Relaxed structures: amorphous Co80B12Si8

A learned potential made each cell by melting and quenching, and DFT then relaxed it at 0 K.

A cell of the glass, with its volume free (12 B, 80 Co and 8 Si atoms), relaxed in r2SCAN:
100
Lattice="10.0888 0 0 0 10.0888 0 0 0 10.0888" pbc="T T T"
Co 3.252 0.559 0.022
Co 7.026 2.017 0.15
Co 3.714 7.948 0.089
B 5.066 9.458 0.064
Co 9.488 2.112 0.232
Co 8.45 9.802 0.399
Co 8.659 4.544 0.836
Co 0.824 0.262 0.915
B 5.195 6.155 0.905
Co 4.7 2.13 0.987
Co 6.123 4.22 1.081
B 8.442 7.934 1.085
Co 1.799 2.469 1.178
Co 6.289 0.157 1.414
Co 9.791 6.471 1.371
Co 3.633 4.133 1.476
Co 1.366 4.81 1.494
Co 7.19 6.452 1.497
Co 2.028 8.461 1.639
Co 3.152 6.374 1.707
Co 5.357 7.96 1.828
B 8.203 2.925 1.867
B 10.02 2.803 2.101
Co 4.031 9.815 2.069
Co 8.677 0.954 2.262
Co 9.938 8.726 2.406
Co 6.517 2.207 2.604
Co 7.578 8.807 2.68
Co 3.232 1.728 2.841
Co 9.67 4.687 3.048
Co 5.178 5.795 3.014
Co 0.84 1.029 3.21
Co 7.213 4.552 3.269
Co 1.12 6.7 3.324
B 6.617 7.18 3.342
Co 1.49 3.31 3.434
Co 4.8 3.42 3.396
Co 8.635 6.73 3.519
Co 3.339 7.794 3.568
Co 8.761 2.632 3.944
Co 3.046 5.386 3.921
B 3.311 9.862 3.936
Si 7.046 0.564 4.048
Co 5.478 8.696 4.22
Co 1.454 9.028 4.266
Co 9.251 9.831 4.319
Co 4.824 1.075 4.47
Si 3.038 3.456 5.141
Co 6.616 6.311 5.135
Si 7.592 8.358 5.062
Co 2.466 1.252 5.166
Co 6.64 2.74 5.159
Co 1.013 4.883 5.206
Co 8.614 4.893 5.167
Co 9.82 7.645 5.294
Co 5.079 4.611 5.377
Co 0.398 2.439 5.484
Si 4.368 6.864 5.506
Co 1.993 7.05 5.707
Co 3.557 9.064 5.792
Co 8.411 1.034 5.969
B 8.452 3.018 6.166
Co 6.178 0.241 6.314
Co 0.602 9.982 6.264
B 4.244 0.633 6.485
B 0.132 6.134 6.587
Co 4.474 2.515 6.721
Co 7.035 4.387 6.904
Co 8.201 6.552 7.044
Co 6.122 8.128 6.963
Co 8.468 9.058 7.025
B 2.108 8.749 7.112
Co 1.879 3.082 7.187
Co 9.755 4.285 7.159
Si 3.764 4.594 7.402
Co 2.547 0.739 7.51
Co 5.524 5.986 7.494
Co 7.033 2.066 7.618
Co 9.691 2.028 7.704
Co 1.685 5.452 7.747
Co 0.43 7.77 7.679
Co 3.315 7.195 7.789
Co 4.366 9.355 8.183
Co 9.958 10.02 8.621
Si 5.02 1.406 8.704
Co 8.306 3.624 8.848
Co 6.711 9.856 8.825
B 8.29 1.122 8.901
Co 5.655 3.679 8.859
Co 9.588 5.879 9.007
Co 8.107 7.838 9.063
Co 2.016 8.995 9.09
Si 1.379 1.659 9.189
Co 3.298 3.016 9.186
Co 7.072 5.574 9.263
Co 5.796 7.538 9.346
Co 0.785 3.935 9.42
Co 4.028 5.509 9.549
Co 1.745 6.515 9.825
Si 0.138 8.2 10.056

A cell of the glass, with its volume free (12 B, 80 Co and 8 Si atoms), relaxed in r2SCAN:
100
Lattice="10.1008 0 0 0 10.1008 0 0 0 10.1008" pbc="T T T"
Co 1.584 3.225 0.221
Si 2.569 7.246 0.235
Co 8.9 6.555 0.308
Co 9.527 8.984 0.346
Co 0.282 1.175 0.352
Co 1.019 5.532 0.429
Co 6.791 2.84 0.47
Si 7.003 5.205 0.648
Co 1.622 9.252 0.586
Co 3.934 2.677 0.695
Co 4.052 9.036 0.942
Co 9.164 4.148 1.035
Co 6.378 7.243 1.341
B 8.457 0.057 1.568
B 4.449 0.879 1.561
Co 6.346 9.699 1.645
Co 2.457 0.868 1.801
Co 5.053 4.424 1.766
Co 0.492 7.39 1.946
Co 8.664 1.966 1.977
Co 3.952 6.598 1.96
Co 2.653 4.386 2.164
Co 8.353 8.26 2.209
Co 5.964 1.888 2.449
Co 0.938 2.496 2.395
Co 7.297 3.919 2.549
B 5.048 8.222 2.517
Si 0.462 5.023 2.604
Co 0.18 9.804 2.61
Co 8.341 6.021 2.758
Co 2.464 8.708 2.937
Co 3.687 2.492 3.178
Si 5.938 5.926 3.295
Co 4.519 9.976 3.288
Co 7.723 0.175 3.454
Co 2.081 6.41 3.501
B 0.705 8.137 3.872
Co 6.622 8.1 3.883
Co 9.467 3.61 3.977
Si 9.755 1.275 4.065
Co 2.009 0.876 4.188
Si 7.545 2.376 4.245
Co 3.848 5.084 4.182
Co 5.554 3.557 4.311
Co 4.239 7.634 4.298
Co 1.839 3.644 4.45
Co 10.006 6.223 4.56
Co 8.992 8.538 4.605
Co 7.619 4.745 4.76
B 3.32 9.369 4.803
B 7.961 6.757 4.873
Co 4.091 1.212 5.207
Co 2.026 7.849 5.384
Co 5.783 6.154 5.569
Co 5.536 9.478 5.634
Co 8.196 0.649 5.726
Co 0.31 2.212 5.939
Co 2.125 5.537 5.935
Co 0.599 9.816 5.855
Co 6.155 1.776 5.966
Co 3.828 3.443 5.977
B 3.775 6.726 6.034
Si 0.008 4.579 6.182
Co 7.352 7.962 6.377
Co 2.334 1.521 6.729
Co 8.373 3.113 6.676
B 1.873 3.55 6.686
Co 6.099 3.974 6.682
Co 9.89 7.418 6.677
B 8.92 9.205 6.665
Co 8.101 5.693 6.798
Co 3.114 9.494 6.814
B 1.411 8.397 7.22
Co 5.176 7.71 7.344
Co 4.148 5.298 7.461
Co 4.576 1.318 7.626
B 6.087 5.749 7.614
Co 6.727 10 7.63
Co 9.124 0.888 7.837
Co 2.855 7.236 7.892
Co 6.803 2.173 8.245
Co 0.817 2.524 8.248
Co 1.817 4.997 8.191
B 8.994 6.674 8.339
Co 3.232 3.122 8.436
Co 0.964 9.934 8.432
Co 8.539 8.636 8.516
Co 9.762 4.814 8.624
Co 7.53 4.406 8.671
Si 4.168 9.183 8.782
Co 7.042 6.783 8.887
Co 0.677 7.467 8.996
Co 5.288 4.044 9.186
Co 2.785 0.943 9.401
Co 8.914 2.659 9.399
Co 4.781 6.773 9.608
Co 6.309 8.808 9.575
Co 5.379 0.98 9.844
Co 7.795 0.619 9.889
Co 3.329 4.991 10.05

A cell of the glass, with its volume free (12 B, 80 Co and 8 Si atoms), relaxed in r2SCAN:
100
Lattice="10.097 0 0 0 10.097 0 0 0 10.097" pbc="T T T"
Co 9.42 6.474 0.004
Co 2.662 3.692 0.223
B 6.877 9.86 0.208
B 0.063 8.422 0.293
Si 4.861 4.819 0.41
Co 8.135 8.352 0.584
Co 7.115 1.715 0.678
Co 0.952 1.771 0.718
Co 4.872 2.578 0.7
Co 7.023 5.963 0.682
Si 8.772 4.299 0.771
Co 3.301 6.41 0.771
Co 1.163 5.74 1.217
Co 1.837 8.396 1.392
Co 5.193 0.092 1.475
B 2.155 0.265 1.456
Co 9.987 9.853 1.846
Co 9.057 2.046 1.936
Si 4.411 8.06 1.926
Co 6.738 3.821 1.976
Co 3.171 1.979 2.148
Co 0.76 3.637 2.077
Co 9.881 7.416 2.233
B 5.872 1.859 2.301
Co 6.709 7.678 2.333
Co 7.472 10.089 2.387
Co 3.002 4.486 2.486
Co 4.911 5.798 2.517
Co 8.698 5.355 2.756
B 6.733 5.538 3.01
Co 2.567 6.963 3.046
Co 1.231 1.325 3.242
Co 3.281 9.698 3.168
Co 4.875 3.311 3.471
Co 7.446 2.097 3.599
Co 0.865 5.471 3.62
Co 1.046 9.005 3.695
Co 5.396 0.951 4.012
Co 8.782 8.73 3.982
B 3.495 1.497 4.081
Co 9.668 3.271 4.126
B 9.38 6.827 4.108
Co 9.327 0.831 4.184
Co 4.801 7.483 4.2
Si 6.494 9.089 4.244
Co 2.292 3.16 4.337
Co 7.311 6.783 4.429
Co 7.286 4.17 4.56
Co 5.303 5.171 4.938
Co 3.076 5.604 4.883
Co 2.673 8.13 5.125
B 6.149 2.443 5.201
Co 2.338 0.488 5.395
Co 9.137 5.358 5.405
Co 0.784 7.038 5.561
Co 4.412 9.537 5.57
Si 1.127 4.603 5.706
Co 4.203 2.488 5.775
Co 0.611 1.913 5.866
Co 8.117 2.228 5.942
Co 0.271 9.385 5.969
Co 8.03 9.992 6.029
Co 8.63 7.664 6.247
Co 6.362 8.234 6.341
Co 4.356 7.035 6.474
B 8.053 4.252 6.566
Co 6.924 5.918 6.56
Co 5.854 0.884 6.668
Co 6.225 3.526 6.927
Si 4.281 4.778 7.042
Co 2.431 3.354 7.103
Co 9.889 3.632 7.212
Co 2.218 5.887 7.296
B 1.31 0.332 7.357
Co 2.204 8.53 7.4
Co 3.321 0.741 7.62
Co 10.003 6.268 7.621
Co 9.426 0.897 7.7
B 8.058 3.087 7.826
Si 4.77 8.916 7.883
Co 9.654 8.542 8.311
Co 7.299 9.325 8.284
Co 7.199 1.517 8.42
Co 4.513 2.748 8.392
Co 1.271 2.065 8.537
Co 8.286 4.939 8.577
Co 5.828 5.706 8.578
Si 7.644 7.136 8.627
Co 3.88 6.859 8.704
Co 5.28 0.556 9.25
Co 0.697 4.554 9.181
B 2.48 5.443 9.278
Co 1.498 7.27 9.311
Co 9.164 2.662 9.458
Co 6.624 3.603 9.489
Co 1.261 9.867 9.463
Co 3.134 1.315 9.93
Co 3.46 8.984 9.874
Co 8.967 0.364 9.953
Co 5.765 8.082 10.001

A cell of the glass, with its volume free (12 B, 80 Co and 8 Si atoms), relaxed in r2SCAN:
100
Lattice="10.0819 0 0 0 10.0819 0 0 0 10.0819" pbc="T T T"
Co 6.812 5.483 0.015
Co 9.576 9.328 0.079
Co 8.435 3.675 0.158
Co 5.003 3.894 0.192
Co 5.475 7.85 0.162
Si 6.775 1.992 0.358
Co 7.856 7.582 0.401
Co 5.157 0.332 1.085
Co 0.59 4.594 1.061
Co 7.371 9.861 1.072
Co 10.05 7.216 1.158
Co 3.468 8.475 1.159
Co 9.22 1.366 1.323
Co 4.451 5.976 1.325
Co 2.104 6.495 1.433
Co 1.303 9.154 1.589
Si 2.942 0.768 1.694
Co 1.228 2.356 1.767
Co 4.667 2.492 1.934
Co 6.63 3.918 1.921
Co 2.996 4.084 1.883
Co 8.604 5.534 1.983
Co 6.5 6.443 2.193
B 7.371 8.218 2.221
Co 9.189 9.197 2.517
Co 5.296 8.464 2.598
Co 6.932 1.63 2.67
Co 9.044 3.353 2.664
B 0.535 5.879 2.719
Co 3.411 7.041 3.333
Co 0.996 0.417 3.483
Co 4.85 0.743 3.481
Co 0.907 7.773 3.524
Co 2.864 2.2 3.634
Co 1.291 4.138 3.591
Co 3.021 9.29 3.559
B 0.442 2.356 3.665
Co 8.192 7.243 3.808
Co 7.127 9.497 3.786
Si 3.834 4.849 3.882
Co 7.37 4.84 3.94
Co 8.845 1.247 3.973
B 7.532 2.85 4.22
Co 5.401 3.16 4.204
Co 5.568 6.646 4.335
Co 9.725 5.714 4.514
Si 5.203 9.094 4.989
Co 9.19 9.195 4.98
Co 9.323 3.467 5.14
Co 2.041 6.01 5.125
Co 6.525 1.233 5.153
B 7.052 7.915 5.316
Co 3.323 0.704 5.449
B 0.453 7.377 5.393
Co 1.209 2.041 5.529
Co 1.293 9.43 5.499
Co 3.059 3.573 5.657
B 1.113 4.223 5.663
Co 3.267 8.057 5.756
Co 7.353 5.966 5.88
Co 4.999 5.014 6.11
Co 7.122 3.573 6.168
Co 8.811 1.305 6.343
Co 4.974 2.433 6.503
Co 8.874 7.447 6.507
Co 5.403 7.38 6.679
Co 7.285 9.331 6.683
Co 0.211 5.483 6.887
Co 4.8 10.011 7.125
Co 1.342 7.586 7.177
Co 2.91 5.816 7.309
Si 6.771 1.402 7.495
B 6.423 5.363 7.528
Co 2.263 9.688 7.544
Co 2.954 1.753 7.622
Co 9.779 9.447 7.559
Si 0.622 1.415 7.682
Si 8.941 3.17 7.707
Co 1.554 3.725 7.736
Si 4 3.811 8.043
Co 8.304 5.29 8.129
Co 7 7.331 8.275
Co 3.812 8.025 8.256
Co 6.596 3.534 8.561
Co 4.9 5.894 8.722
Co 9.478 7.393 8.739
B 8.129 9.036 8.712
Co 8.508 1.143 8.991
Co 4.966 1.776 8.972
B 10.018 4.528 8.978
Co 6.245 9.663 8.983
Co 1.2 6.032 9.115
Co 1.677 8.294 9.501
Co 3.639 10.024 9.451
Co 0.424 2.687 9.591
Co 1.339 0.585 9.764
Co 2.898 4.834 9.784
B 3.305 6.859 9.82
Co 2.867 2.497 10.046
B 9.097 5.736 10.01
